Relaxed structures from a DFT study of one H2 molecule in amorphous SiBCN with 8% H (modelled as Si28B24N54C8H10)

They can include metastable forms, forms that only their symmetry keeps from distorting, and reference structures, such as a clean host or a free molecule. Many lattices were held, and may come from another functional. Learned potentials proposed many of the starting structures, and made any amorphous part.

A cell of the film with one added H2 (24 B, 8 C, 12 H, 54 N and 28 Si atoms), relaxed in r2SCAN+rVV10:
126
Lattice="10.9703 0.2068 0.0665 0.2069 11.0566 -0.1775 0.0675 -0.1808 11.4606" pbc="T T T"
H 2.201 0.424 0.048
B 4.797 7.309 0.058
Si 7.463 7.028 0.197
H 10.245 0.516 0.316
H 10.465 1.23 0.263
H 7.684 10.563 0.432
N 8.955 4.255 0.522
N 1.966 6.038 0.586
N 6.87 2.05 0.793
Si 3.351 5 0.79
N 4.827 5.974 0.833
B 10.225 4.781 1.068
N 10.461 6.225 1.207
Si 7.91 3.243 1.335
N 0.095 3.494 1.484
B 6.07 5.566 1.592
B 0.876 6.043 1.572
N 4.124 2.094 1.654
C 7.24 6.517 1.921
Si 5.731 2.316 2.039
B 1.405 3.306 1.981
N 6.351 4.061 2.114
N 2.766 4.199 2.226
N 1.855 2.177 2.622
N 8.887 2.53 2.579
H 1.507 1.233 2.681
B 10.091 3.369 2.653
H 4.309 9.838 2.748
B 3.25 2.716 2.774
N 1.185 5.808 3.007
H 6.651 4.314 3.098
B 2.582 5.383 3.18
N 4.481 10.675 3.307
B 5.93 10.995 3.528
C 6.207 1.429 3.59
N 10.2 4.313 3.689
Si 7.231 6.714 3.773
Si 8.055 1.718 3.892
B 0.502 4.868 3.898
N 5.533 7.362 3.986
N 3.735 2.97 4.193
N 3.526 5.644 4.263
N 6.631 10.018 4.336
N 8.625 0.181 4.436
N 7.318 5.076 4.446
B 4.711 6.357 4.68
B 3.97 10.584 4.678
Si 8.883 4.394 4.766
H 9.515 0.291 4.923
Si 4.931 2.021 4.895
Si 5.509 8.785 4.931
N 1.289 4.325 5.033
B 7.909 10.383 4.981
N 8.276 2.818 5.203
Si 3.001 4.186 5.218
N 8.166 7.319 5.247
N 3.776 9.273 5.255
H 8.416 8.298 5.355
N 4.017 0.707 5.692
Si 6.449 4.746 5.946
N 9.839 5.37 5.871
N 5.293 6.018 6.015
B 7.283 2.444 6.245
C 5.82 2.995 6.15
Si 0.193 4.245 6.345
N 8.238 9.944 6.327
Si 8.788 6.401 6.708
C 5.736 8.583 6.741
H 9.096 10.361 6.685
N 10.414 2.995 6.949
N 3.308 4.086 6.949
B 5.631 7.051 7.014
Si 3.918 9.076 6.999
B 3.656 0.694 7.073
N 7.856 1.929 7.44
C 7.677 4.933 7.374
Si 7.024 9.606 7.538
Si 4.672 3.153 7.593
H 0.6 0.979 7.684
Si 8.841 3.337 7.676
N 3.287 10.625 7.65
C 0.941 4.698 7.984
B 2.5 4.756 8.01
N 4.04 1.631 8.09
N 9.636 7.124 8.089
N 3.419 7.905 8.168
N 6.312 0.118 8.265
N 5.536 6.534 8.388
B 7.22 1.243 8.51
Si 0.148 2.924 8.477
N 0.897 1.329 8.602
B 4.118 6.635 8.578
Si 6.563 5.235 8.882
Si 10.977 6.293 8.909
N 7.543 8.86 9.021
Si 4.83 0.367 9.125
N 9.537 3.413 9.245
C 5.419 3.783 9.172
Si 2.011 0.215 9.293
C 3.251 5.464 9.251
Si 9.082 8.249 9.388
N 10.388 9.41 9.393
B 0.77 8.771 9.55
H 10.174 10.399 9.495
N 0.997 7.314 9.654
Si 3.471 8.833 9.677
N 1.91 9.664 9.699
N 4.853 9.855 9.732
N 7.291 1.796 9.847
B 6.034 2.517 9.846
B 4.088 4.278 9.852
N 7.505 5.489 10.3
N 10.331 5.627 10.329
Si 6.391 9.259 10.336
Si 8.983 4.575 10.364
N 5.182 1.459 10.51
Si 2.304 6.535 10.482
N 2.561 0.924 10.804
N 3.614 7.641 10.901
N 3.552 3.618 11.039
B 6.716 0.989 11.079
N 9.036 7.618 11.087
N 6.12 7.799 11.228
N 7.043 10.586 11.192
Si 3.794 1.959 11.438
B 10.048 6.599 11.386

A cell of the film with one added H2 (24 B, 8 C, 12 H, 54 N and 28 Si atoms), relaxed in r2SCAN+rVV10:
126
Lattice="10.9703 0.2068 0.0665 0.2069 11.0566 -0.1775 0.0675 -0.1808 11.4606" pbc="T T T"
B 9.959 6.782 0.026
Si 3.707 2.144 0.078
H 2.202 0.415 0.154
B 4.777 7.31 0.158
Si 7.442 7.031 0.299
H 7.676 10.572 0.521
N 8.934 4.259 0.623
N 1.945 6.04 0.687
N 6.843 2.059 0.886
Si 3.331 5.002 0.889
N 4.807 5.976 0.934
B 10.204 4.783 1.169
N 10.44 6.227 1.306
Si 7.889 3.245 1.432
N 0.075 3.496 1.583
B 6.051 5.568 1.694
B 0.854 6.044 1.672
N 4.102 2.097 1.754
C 7.22 6.52 2.022
Si 5.71 2.321 2.138
B 1.384 3.308 2.081
N 6.331 4.064 2.215
N 2.746 4.202 2.325
N 1.835 2.183 2.728
N 8.869 2.524 2.671
B 10.072 3.366 2.749
H 1.484 1.241 2.806
B 3.229 2.721 2.875
H 4.282 9.842 2.853
N 1.162 5.809 3.107
H 6.632 4.316 3.2
B 2.561 5.386 3.278
N 4.455 10.679 3.411
B 5.906 10.999 3.628
C 6.185 1.432 3.687
N 10.179 4.309 3.788
Si 7.211 6.718 3.873
Si 8.036 1.717 3.988
B 0.48 4.866 3.996
N 5.51 7.367 4.085
N 3.715 2.976 4.293
N 3.504 5.65 4.361
N 6.606 10.022 4.436
N 8.601 0.179 4.531
N 7.299 5.08 4.545
B 4.69 6.361 4.779
B 3.949 10.591 4.784
Si 8.864 4.396 4.865
H 9.495 0.281 5.01
Si 4.912 2.028 4.994
Si 5.488 8.788 5.032
N 1.267 4.326 5.133
B 7.885 10.385 5.079
N 8.257 2.819 5.298
Si 2.98 4.192 5.317
N 8.147 7.323 5.346
H 1.036 10.971 5.292
N 3.754 9.281 5.364
H 0.637 0.64 5.483
H 8.392 8.303 5.457
N 4.001 0.715 5.793
Si 6.431 4.75 6.045
N 9.819 5.373 5.969
N 5.274 6.021 6.113
C 5.802 3.001 6.248
B 7.264 2.447 6.341
Si 0.172 4.25 6.446
N 8.218 9.948 6.426
Si 8.768 6.405 6.806
C 5.72 8.583 6.84
H 9.075 10.369 6.781
N 10.393 2.999 7.05
N 3.29 4.099 7.047
B 5.613 7.052 7.113
Si 3.909 9.079 7.106
B 3.643 0.71 7.174
N 7.834 1.93 7.537
C 7.657 4.936 7.474
Si 7.004 9.611 7.638
Si 4.654 3.166 7.69
H 0.577 0.974 7.789
Si 8.819 3.338 7.777
N 3.302 10.636 7.77
C 0.92 4.701 8.084
B 2.48 4.763 8.109
N 4.016 1.652 8.187
N 9.617 7.13 8.189
N 3.401 7.91 8.27
N 6.28 0.122 8.355
N 5.516 6.535 8.486
B 7.19 1.244 8.604
Si 0.127 2.926 8.579
N 0.874 1.329 8.706
B 4.098 6.637 8.679
Si 6.544 5.238 8.982
Si 10.956 6.297 9.009
N 7.523 8.868 9.123
Si 4.792 0.363 9.212
N 9.515 3.415 9.346
C 5.398 3.788 9.273
Si 1.989 0.222 9.403
C 3.23 5.468 9.351
Si 9.061 8.253 9.489
N 10.368 9.415 9.499
H 10.152 10.402 9.606
B 0.75 8.775 9.652
N 0.977 7.318 9.753
Si 3.452 8.835 9.781
N 1.891 9.668 9.798
N 4.833 9.855 9.841
N 7.264 1.796 9.941
B 6.008 2.517 9.941
B 4.067 4.281 9.951
N 7.486 5.492 10.399
N 10.31 5.631 10.428
Si 6.369 9.264 10.44
Si 8.963 4.578 10.464
N 5.156 1.457 10.605
Si 2.283 6.537 10.583
N 2.536 0.927 10.912
N 3.592 7.643 11.004
N 3.53 3.62 11.137
B 6.686 0.992 11.174
N 9.015 7.62 11.187
N 6.1 7.801 11.328
N 7.02 10.59 11.294
